Relaxed structures: Pnma Ca2Sn(100) on R-3m SrZrN2(10-14)

2 cells of Ca2Sn(100) on 4 of SrZrN2(10-14), with [010] along [4-40-1]; the film is strained by +3.4% and −4.0% in the plane and +0.7% along its normal. The learned potential PET-MAD placed the film on the substrate, for up to three pairs of terminations. DFT then relaxed up to 6 Å on each side of the interface, with the rest of the substrate held and the rest of the film rigid, and the same atoms of each slab alone.

The interface (48 Ca, 80 N, 24 Sn, 40 Sr and 40 Zr atoms), relaxed in r2SCAN+rVV10:
232
Lattice="6.7395 7.0762 0 -6.7395 7.0762 0 0 0 60.48" pbc="T T F"
Sr -5.055 6.736 6.545
Sr -1.685 6.736 6.545
Sr 1.685 6.736 6.545
Sr 5.054 6.736 6.545
N -0.007 1.75 6.766
N -3.377 8.827 6.766
N -0.008 8.826 6.766
N 3.362 8.826 6.766
Zr -1.683 3.191 6.975
Zr 1.686 3.191 6.975
N -3.376 4.767 6.984
N -0.006 4.767 6.984
N 3.364 4.767 6.984
Zr -1.683 10.267 6.975
Zr 1.686 10.267 6.975
N -0.006 11.843 6.984
N -1.687 3.311 9.055
N 1.683 3.311 9.055
N -1.687 10.387 9.055
N 1.683 10.387 9.055
Sr 0.001 1.275 9.216
Zr -3.371 4.92 9.177
Zr -0.001 4.92 9.177
Zr 3.369 4.92 9.177
Sr -3.368 8.351 9.216
Sr 0.001 8.351 9.216
Sr 3.371 8.351 9.216
Zr -0.001 11.996 9.177
N -5.056 6.377 9.34
N -1.687 6.377 9.34
N 1.683 6.377 9.34
N 5.053 6.377 9.34
N -3.37 4.934 11.471
N 0 4.934 11.471
N 3.37 4.934 11.471
N 0 12.01 11.471
Sr -1.685 2.919 11.632
Sr 1.685 2.919 11.632
Zr -5.055 6.457 11.632
Zr -1.685 6.457 11.632
Zr 1.685 6.458 11.632
Zr 5.055 6.457 11.632
Sr -1.685 9.995 11.632
Sr 1.685 9.995 11.632
N 0 0.905 11.793
N -3.37 7.981 11.793
N 0 7.981 11.793
N 3.37 7.981 11.793
N -5.055 6.538 13.908
N -1.685 6.538 13.908
N 1.685 6.538 13.908
N 5.055 6.538 13.908
Zr 0 0.986 14.069
Sr -3.37 4.524 14.069
Sr 0 4.524 14.069
Sr 3.37 4.524 14.069
Zr -3.37 8.062 14.069
Zr 0 8.062 14.069
Zr 3.37 8.062 14.069
Sr 0 11.6 14.069
N -1.685 2.51 14.231
N 1.685 2.51 14.231
N -1.685 9.586 14.231
N 1.685 9.586 14.231
N 0 1.067 16.346
N -3.37 8.143 16.346
N 0 8.143 16.346
N 3.37 8.143 16.346
Zr -1.685 2.591 16.507
Zr 1.685 2.591 16.507
Sr -5.055 6.129 16.507
Sr -1.685 6.129 16.507
Sr 1.685 6.129 16.507
Sr 5.055 6.129 16.507
Zr -1.685 9.667 16.507
Zr 1.685 9.667 16.507
N -3.37 4.115 16.668
N 0 4.115 16.668
N 3.37 4.115 16.668
N 0 11.191 16.668
N -1.685 2.671 18.783
N 1.685 2.671 18.783
N -1.685 9.748 18.783
N 1.685 9.748 18.783
Sr 0 0.657 18.944
Zr -3.37 4.195 18.944
Zr 0 4.195 18.944
Zr 3.37 4.195 18.944
Sr -3.37 7.734 18.944
Sr 0 7.734 18.944
Sr 3.37 7.734 18.944
Zr 0 11.272 18.944
N -5.055 5.719 19.106
N -1.685 5.719 19.106
N 1.685 5.719 19.106
N 5.055 5.719 19.106
N -3.37 4.276 21.221
N 0 4.276 21.221
N 3.37 4.276 21.221
N 0 11.352 21.221
Sr -1.685 2.262 21.382
Sr 1.685 2.262 21.382
Zr -5.055 5.8 21.382
Zr -1.685 5.8 21.382
Zr 1.685 5.8 21.382
Zr 5.055 5.8 21.382
Sr -1.685 9.338 21.382
Sr 1.685 9.338 21.382
N 0 0.248 21.543
N -3.37 7.324 21.543
N 0 7.324 21.543
N 3.37 7.324 21.543
N -5.055 5.881 23.658
N -1.685 5.881 23.658
N 1.685 5.881 23.658
N 5.055 5.881 23.658
Zr 0 0.329 23.819
Sr -3.37 3.867 23.819
Sr 0 3.867 23.819
Sr 3.37 3.867 23.819
Zr -3.37 7.405 23.819
Zr 0 7.405 23.819
Zr 3.37 7.405 23.819
Sr 0 10.943 23.819
N -1.685 1.853 23.981
N 1.685 1.853 23.981
N -1.685 8.929 23.981
N 1.685 8.929 23.981
N 0.035 0.432 26.126
N -3.396 7.498 26.111
N 0.04 7.506 26.089
N 3.328 7.507 26.095
Zr 1.696 8.921 26.14
Zr 1.663 1.881 26.19
Sr -5.053 5.513 26.197
Sr -1.651 5.535 26.326
Sr 1.675 5.524 26.287
Sr 5.041 5.572 26.311
Zr -1.673 8.967 26.276
Zr -1.676 1.915 26.352
N 0.022 10.533 26.371
N 3.373 10.536 26.42
N -3.39 10.558 26.413
N 0.014 3.459 26.476
N -1.679 9.097 28.349
N -1.707 2.003 28.441
Zr 0.041 10.646 28.447
Zr 3.369 3.567 28.494
Zr 3.317 10.664 28.508
N 1.674 12.083 28.538
Zr 0.041 3.602 28.634
N 1.68 4.996 28.671
N 1.718 2.04 28.791
Sr -3.363 7.148 28.81
N 1.664 9.194 28.903
N -1.664 12.059 28.913
Sr 0.004 0.056 28.965
N -1.727 5.028 28.983
Sr 3.351 7.166 29.14
Sr 0.001 7.2 29.155
Ca -4.769 8.902 31.214
Ca -1.45 11.936 31.237
Ca -2.078 5.362 31.365
Ca 1.495 9.542 31.423
Sn -1.705 8.865 32.254
Sn -5.146 5.58 32.358
Sn 3.222 7.156 32.603
Sn -0.075 3.597 32.749
Ca -0.568 0.61 33.405
Ca 2.853 4.177 33.512
Ca 0.23 6.886 34.15
Ca -3.075 3.392 34.349
Ca -3.79 7.58 34.721
Ca -0.382 11.121 34.773
Ca 3.653 6.875 35.809
Ca 0.3 3.316 35.859
Sn -0.087 0.281 36.597
Sn 3.283 3.819 36.597
Sn -1.77 5.587 36.598
Sn 1.6 9.125 36.598
Ca -4.732 5.094 37.349
Ca -1.363 8.632 37.349
Ca -2.143 2.36 38.387
Ca 1.227 5.899 38.387
Ca -4.712 8.618 38.788
Ca -1.342 12.156 38.788
Ca -2.118 5.883 39.831
Ca 1.252 9.421 39.831
Sn -0.025 3.615 40.58
Sn -5.078 5.383 40.577
Sn 3.344 7.153 40.58
Sn -1.709 8.921 40.577
Ca -0.433 0.572 41.327
Ca 2.937 4.11 41.327
Ca -3.025 3.31 42.373
Ca 0.344 6.848 42.373
Ca -3.828 7.665 42.773
Ca -0.458 11.204 42.773
Ca 0.322 3.324 43.808
Ca 3.691 6.862 43.808
Sn -0.087 0.281 44.563
Sn 3.283 3.819 44.563
Sn -1.77 5.587 44.563
Sn 1.6 9.125 44.563
Ca -4.732 5.094 45.315
Ca -1.363 8.632 45.315
Ca -2.143 2.36 46.353
Ca 1.227 5.899 46.353
Ca -4.712 8.618 46.754
Ca -1.342 12.156 46.754
Ca -2.118 5.883 47.797
Ca 1.252 9.421 47.797
Sn -0.025 3.615 48.546
Sn -5.078 5.383 48.543
Sn 3.344 7.153 48.546
Sn -1.709 8.921 48.543
Ca -0.416 0.57 49.279
Ca 2.954 4.108 49.279
Ca -3.019 3.309 50.354
Ca 0.35 6.848 50.354
Ca -3.804 7.626 50.821
Ca -0.435 11.164 50.821
Ca 0.459 3.236 51.69
Ca 3.828 6.775 51.69
Sn 0.011 0.27 52.464
Sn 3.381 3.808 52.464
Sn -1.708 5.455 52.805
Sn 1.661 8.993 52.805
Ca -4.811 5.112 53.497
Ca -1.442 8.65 53.497
Ca -2.107 2.364 53.967
Ca 1.263 5.902 53.967

The strained slab of Pnma Ca2Sn(100) alone (48 Ca and 24 Sn atoms), relaxed in r2SCAN+rVV10:
72
Lattice="6.7395 7.0762 0 -6.7395 7.0762 0 0 0 35.84" pbc="T T F"
Ca -4.727 8.591 6.528
Ca -1.358 12.129 6.528
Ca -2.019 5.86 6.989
Ca 1.35 9.399 6.982
Sn -5.126 5.507 7.712
Sn -1.756 9.046 7.713
Sn -0.105 3.616 8.017
Sn 3.265 7.157 8.019
Ca -0.557 0.659 8.777
Ca 2.811 4.199 8.777
Ca -3.043 3.352 9.657
Ca 0.328 6.898 9.659
Ca -3.818 7.658 10.143
Ca -0.448 11.194 10.142
Ca 0.308 3.332 11.188
Ca 3.679 6.869 11.19
Sn -0.074 0.282 11.944
Sn 3.296 3.821 11.944
Sn -1.757 5.589 11.945
Sn 1.613 9.127 11.945
Ca -4.72 5.095 12.696
Ca -1.35 8.633 12.696
Ca -2.13 2.362 13.734
Ca 1.24 5.9 13.734
Ca -4.699 8.619 14.135
Ca -1.329 12.157 14.135
Ca -2.105 5.884 15.178
Ca 1.264 9.422 15.178
Sn -0.012 3.617 15.927
Sn -5.066 5.385 15.924
Sn 3.357 7.155 15.927
Sn -1.696 8.923 15.924
Ca -0.42 0.573 16.674
Ca 2.949 4.111 16.674
Ca -3.013 3.311 17.72
Ca 0.357 6.849 17.72
Ca -3.815 7.667 18.12
Ca -0.445 11.205 18.12
Ca 0.334 3.325 19.155
Ca 3.704 6.863 19.155
Sn -0.074 0.282 19.91
Sn 3.296 3.821 19.91
Sn -1.757 5.589 19.91
Sn 1.613 9.127 19.91
Ca -4.72 5.095 20.662
Ca -1.35 8.633 20.662
Ca -2.13 2.362 21.7
Ca 1.24 5.9 21.7
Ca -4.699 8.619 22.101
Ca -1.329 12.157 22.101
Ca -2.105 5.884 23.144
Ca 1.264 9.422 23.144
Sn -0.012 3.617 23.893
Sn -5.066 5.385 23.89
Sn 3.357 7.155 23.893
Sn -1.696 8.923 23.89
Ca -0.403 0.571 24.626
Ca 2.967 4.109 24.626
Ca -3.007 3.311 25.701
Ca 0.363 6.849 25.701
Ca -3.791 7.628 26.168
Ca -0.422 11.166 26.168
Ca 0.471 3.238 27.037
Ca 3.841 6.776 27.037
Sn 0.024 0.271 27.811
Sn 3.393 3.809 27.811
Sn -1.696 5.456 28.152
Sn 1.674 8.994 28.152
Ca -4.798 5.114 28.844
Ca -1.429 8.652 28.844
Ca -2.094 2.365 29.314
Ca 1.275 5.903 29.314
